Relaxed structures: Fm-3m NaF(100) on F-43m ErNiSb(110)

8 cells of NaF(100) on 3 of ErNiSb(110), with [011] along [001]; the film is strained by +3.1% and −2.8% in the plane and +0.1% along its normal. The learned potential PET-MAD placed the film on the substrate, for up to three pairs of terminations. DFT then relaxed up to 6 Å on each side of the interface, with the rest of the substrate held and the rest of the film rigid, and the same atoms of each slab alone.

The interface (30 Er, 64 F, 64 Na, 30 Ni and 30 Sb atoms), relaxed in r2SCAN+rVV10:
218
Lattice="0 6.2516 0 -13.2617 0 0 0 0 53.76" pbc="T T F"
Sb -11.052 0.061 7.287
Sb -6.631 0.061 7.287
Sb -2.211 0.061 7.287
Er -11.054 3.178 7.343
Er -6.634 3.178 7.343
Er -2.213 3.178 7.343
Ni -8.845 1.495 7.539
Ni -4.424 1.495 7.539
Ni -0.003 1.495 7.539
Er -8.841 0.001 9.613
Er -4.42 0.001 9.613
Er 0 0.001 9.613
Sb -8.843 3.139 9.589
Sb -4.423 3.139 9.589
Sb -0.002 3.139 9.589
Ni -11.052 4.662 9.608
Ni -6.631 4.662 9.608
Ni -2.211 4.662 9.608
Sb -11.051 0 11.853
Sb -6.631 0 11.853
Sb -2.21 0 11.853
Ni -8.841 1.563 11.853
Ni -4.421 1.563 11.853
Ni 0 1.563 11.853
Er -11.051 3.126 11.853
Er -6.631 3.126 11.853
Er -2.21 3.126 11.853
Er -8.841 0 14.063
Er -4.421 0 14.063
Er 0 0 14.063
Sb -8.841 3.126 14.063
Sb -4.421 3.126 14.063
Sb 0 3.126 14.063
Ni -11.051 4.689 14.063
Ni -6.631 4.689 14.063
Ni -2.21 4.689 14.063
Sb -11.051 0 16.273
Sb -6.631 0 16.273
Sb -2.21 0 16.273
Ni -8.841 1.563 16.273
Ni -4.421 1.563 16.273
Ni 0 1.563 16.273
Er -11.051 3.126 16.273
Er -6.631 3.126 16.273
Er -2.21 3.126 16.273
Er -8.841 0 18.484
Er -4.421 0 18.484
Er 0 0 18.484
Sb -8.841 3.126 18.484
Sb -4.421 3.126 18.484
Sb 0 3.126 18.484
Ni -11.051 4.689 18.484
Ni -6.631 4.689 18.484
Ni -2.21 4.689 18.484
Sb -11.051 0 20.694
Sb -6.631 0 20.694
Sb -2.21 0 20.694
Ni -8.841 1.563 20.694
Ni -4.421 1.563 20.694
Ni 0 1.563 20.694
Er -11.051 3.126 20.694
Er -6.631 3.126 20.694
Er -2.21 3.126 20.694
Sb -8.848 3.119 22.892
Sb -4.414 3.119 22.892
Sb 0 3.119 22.906
Ni -11.061 4.694 22.896
Ni -6.631 4.697 22.882
Ni -2.2 4.694 22.895
Er -8.858 6.239 22.912
Er -4.403 6.239 22.913
Er 0 6.251 22.935
Sb -6.631 0.018 25.102
Ni -8.837 1.513 25.085
Ni -4.423 1.513 25.085
Er -11.053 3.133 25.107
Er -6.631 3.109 25.068
Er -2.208 3.133 25.107
Sb -11.072 0.035 25.186
Sb -2.189 0.035 25.185
Ni 0.001 1.512 25.161
Ni -11.041 4.633 27.13
Ni -6.63 4.607 27.079
Ni -2.219 4.634 27.13
Sb -8.838 3.11 27.318
Sb -4.422 3.111 27.317
Sb 0 3.171 27.357
Er -8.788 6.206 27.359
Er -4.473 6.207 27.358
Er 0.001 0.038 27.596
F -11.893 0.084 29.575
F -8.498 0.072 29.601
F -4.762 0.075 29.599
F -1.369 0.083 29.584
Na -6.627 1.981 29.652
Na -9.984 1.806 30.091
Na -3.272 1.807 30.09
Na -10.008 4.673 30.175
Na -3.248 4.676 30.174
Na -6.629 4.765 30.154
Na -13.26 1.798 30.308
Na -13.26 4.635 30.325
F -8.265 3.266 30.54
F -4.991 3.269 30.54
F -11.588 3.219 30.597
F -1.67 3.22 30.597
Na -8.28 0.15 32.643
Na -4.978 0.15 32.643
F -9.954 1.637 32.62
F -3.305 1.637 32.62
F -9.95 4.872 32.61
F -6.629 4.888 32.594
F -3.308 4.872 32.61
Na -11.602 0.128 32.689
Na -1.656 0.128 32.687
F -13.26 1.643 32.658
F -6.629 1.648 32.7
Na -11.577 3.245 32.725
Na -8.261 3.242 32.664
Na -4.997 3.242 32.664
Na -1.682 3.245 32.725
F -13.26 4.853 32.65
Na -9.934 1.685 34.944
Na -3.326 1.685 34.944
F -8.291 3.26 34.949
F -4.969 3.26 34.949
Na -9.936 4.825 34.941
Na -6.63 4.827 34.926
Na -3.324 4.825 34.941
F -11.603 0.128 34.959
F -8.292 0.126 34.954
F -4.968 0.126 34.954
F -1.657 0.128 34.959
Na -6.63 1.687 34.954
Na 0.001 1.687 34.96
F -11.599 3.254 34.965
F -1.66 3.254 34.965
Na 0.001 4.821 34.958
Na -11.603 0.13 37.24
Na -8.288 0.13 37.24
Na -4.972 0.13 37.24
Na -1.657 0.13 37.24
F -9.945 1.693 37.24
F -6.63 1.693 37.24
F -3.315 1.693 37.24
F 0.001 1.693 37.24
Na -11.603 3.256 37.24
Na -8.288 3.256 37.24
Na -4.972 3.256 37.24
Na -1.657 3.256 37.24
F -9.945 4.818 37.24
F -6.63 4.818 37.24
F -3.315 4.818 37.24
F 0.001 4.818 37.24
F -11.603 0.13 39.516
F -8.288 0.13 39.516
F -4.972 0.13 39.516
F -1.657 0.13 39.516
Na -9.945 1.693 39.516
Na -6.63 1.693 39.516
Na -3.315 1.693 39.516
Na 0.001 1.693 39.516
F -11.603 3.256 39.516
F -8.288 3.256 39.516
F -4.972 3.256 39.516
F -1.657 3.256 39.516
Na -9.945 4.818 39.516
Na -6.63 4.818 39.516
Na -3.315 4.818 39.516
Na 0.001 4.818 39.516
Na -11.603 0.13 41.792
Na -8.288 0.13 41.792
Na -4.972 0.13 41.792
Na -1.657 0.13 41.792
F -9.945 1.693 41.792
F -6.63 1.693 41.792
F -3.315 1.693 41.792
F 0.001 1.693 41.792
Na -11.603 3.256 41.792
Na -8.288 3.256 41.792
Na -4.972 3.256 41.792
Na -1.657 3.256 41.792
F -9.945 4.818 41.792
F -6.63 4.818 41.792
F -3.315 4.818 41.792
F 0.001 4.818 41.792
F -11.596 0.134 44.078
F -8.281 0.134 44.078
F -4.965 0.134 44.078
F -1.65 0.134 44.078
Na -13.255 1.696 44.084
Na -9.94 1.696 44.084
Na -6.625 1.696 44.084
Na -3.309 1.696 44.084
F -11.596 3.26 44.078
F -8.281 3.26 44.078
F -4.965 3.26 44.078
F -1.65 3.26 44.078
Na -13.255 4.822 44.084
Na -9.94 4.822 44.084
Na -6.625 4.822 44.084
Na -3.309 4.822 44.084
Na -11.602 0.127 46.356
Na -8.287 0.127 46.356
Na -4.971 0.127 46.356
Na -1.656 0.127 46.356
F -13.258 1.691 46.391
F -9.943 1.691 46.391
F -6.627 1.691 46.391
F -3.312 1.691 46.391
Na -11.602 3.253 46.356
Na -8.287 3.253 46.356
Na -4.971 3.253 46.356
Na -1.656 3.253 46.356
F -13.258 4.817 46.391
F -9.943 4.817 46.391
F -6.627 4.817 46.391
F -3.312 4.817 46.391

The strained slab of Fm-3m NaF(100) alone (64 F and 64 Na atoms), relaxed in r2SCAN+rVV10:
128
Lattice="0 6.2516 0 -13.2617 0 0 0 0 30.24" pbc="T T F"
F -11.598 0.117 7.118
F -8.282 0.117 7.118
F -4.967 0.118 7.117
F -1.651 0.116 7.117
Na -13.255 1.68 7.134
Na -9.941 1.678 7.134
Na -6.626 1.68 7.133
Na -3.309 1.68 7.131
F -11.598 3.243 7.118
F -8.283 3.243 7.117
F -4.967 3.244 7.116
F -1.652 3.243 7.117
Na -13.256 4.804 7.135
Na -9.941 4.806 7.135
Na -6.625 4.805 7.134
Na -3.31 4.807 7.134
Na -11.602 0.117 9.414
Na -8.283 0.118 9.411
Na -4.97 0.118 9.411
Na -1.656 0.116 9.412
F -13.258 1.68 9.415
F -9.942 1.681 9.415
F -6.627 1.682 9.415
F -3.311 1.681 9.414
Na -11.598 3.243 9.41
Na -8.286 3.244 9.411
Na -4.969 3.244 9.41
Na -1.654 3.243 9.411
F -13.257 4.805 9.415
F -9.941 4.808 9.415
F -6.626 4.807 9.415
F -3.311 4.807 9.415
F -11.599 0.12 11.702
F -8.284 0.121 11.702
F -4.968 0.12 11.701
F -1.653 0.119 11.702
Na -13.257 1.683 11.7
Na -9.942 1.681 11.702
Na -6.628 1.683 11.702
Na -3.312 1.681 11.702
F -11.599 3.245 11.701
F -8.284 3.246 11.701
F -4.968 3.246 11.701
F -1.653 3.245 11.701
Na -13.257 4.805 11.703
Na -9.943 4.808 11.703
Na -6.627 4.808 11.701
Na -3.311 4.807 11.701
Na -11.599 0.121 13.988
Na -8.283 0.121 13.988
Na -4.968 0.121 13.988
Na -1.653 0.121 13.988
F -13.257 1.684 13.988
F -9.941 1.684 13.988
F -6.626 1.684 13.988
F -3.31 1.684 13.988
Na -11.599 3.247 13.988
Na -8.283 3.247 13.988
Na -4.968 3.247 13.988
Na -1.653 3.247 13.988
F -13.257 4.81 13.988
F -9.941 4.81 13.988
F -6.626 4.81 13.988
F -3.31 4.81 13.988
F -11.599 0.121 16.264
F -8.283 0.121 16.264
F -4.968 0.121 16.264
F -1.653 0.121 16.264
Na -13.257 1.684 16.264
Na -9.941 1.684 16.264
Na -6.626 1.684 16.264
Na -3.31 1.684 16.264
F -11.599 3.247 16.264
F -8.283 3.247 16.264
F -4.968 3.247 16.264
F -1.653 3.247 16.264
Na -13.257 4.81 16.264
Na -9.941 4.81 16.264
Na -6.626 4.81 16.264
Na -3.31 4.81 16.264
Na -11.599 0.121 18.541
Na -8.283 0.121 18.541
Na -4.968 0.121 18.541
Na -1.653 0.121 18.541
F -13.257 1.684 18.541
F -9.941 1.684 18.541
F -6.626 1.684 18.541
F -3.31 1.684 18.541
Na -11.599 3.247 18.541
Na -8.283 3.247 18.541
Na -4.968 3.247 18.541
Na -1.653 3.247 18.541
F -13.257 4.81 18.541
F -9.941 4.81 18.541
F -6.626 4.81 18.541
F -3.31 4.81 18.541
F -11.592 0.125 20.826
F -8.277 0.125 20.826
F -4.961 0.125 20.826
F -1.646 0.125 20.826
Na -13.251 1.687 20.832
Na -9.936 1.687 20.832
Na -6.62 1.687 20.832
Na -3.305 1.687 20.832
F -11.592 3.251 20.826
F -8.277 3.251 20.826
F -4.961 3.251 20.826
F -1.646 3.251 20.826
Na -13.251 4.813 20.832
Na -9.936 4.813 20.832
Na -6.62 4.813 20.832
Na -3.305 4.813 20.832
Na -11.598 0.119 23.104
Na -8.283 0.119 23.104
Na -4.967 0.119 23.104
Na -1.652 0.119 23.104
F -13.254 1.683 23.139
F -9.939 1.683 23.139
F -6.623 1.683 23.139
F -3.308 1.683 23.139
Na -11.598 3.244 23.104
Na -8.283 3.244 23.104
Na -4.967 3.244 23.104
Na -1.652 3.244 23.104
F -13.254 4.808 23.139
F -9.939 4.808 23.139
F -6.623 4.808 23.139
F -3.308 4.808 23.139
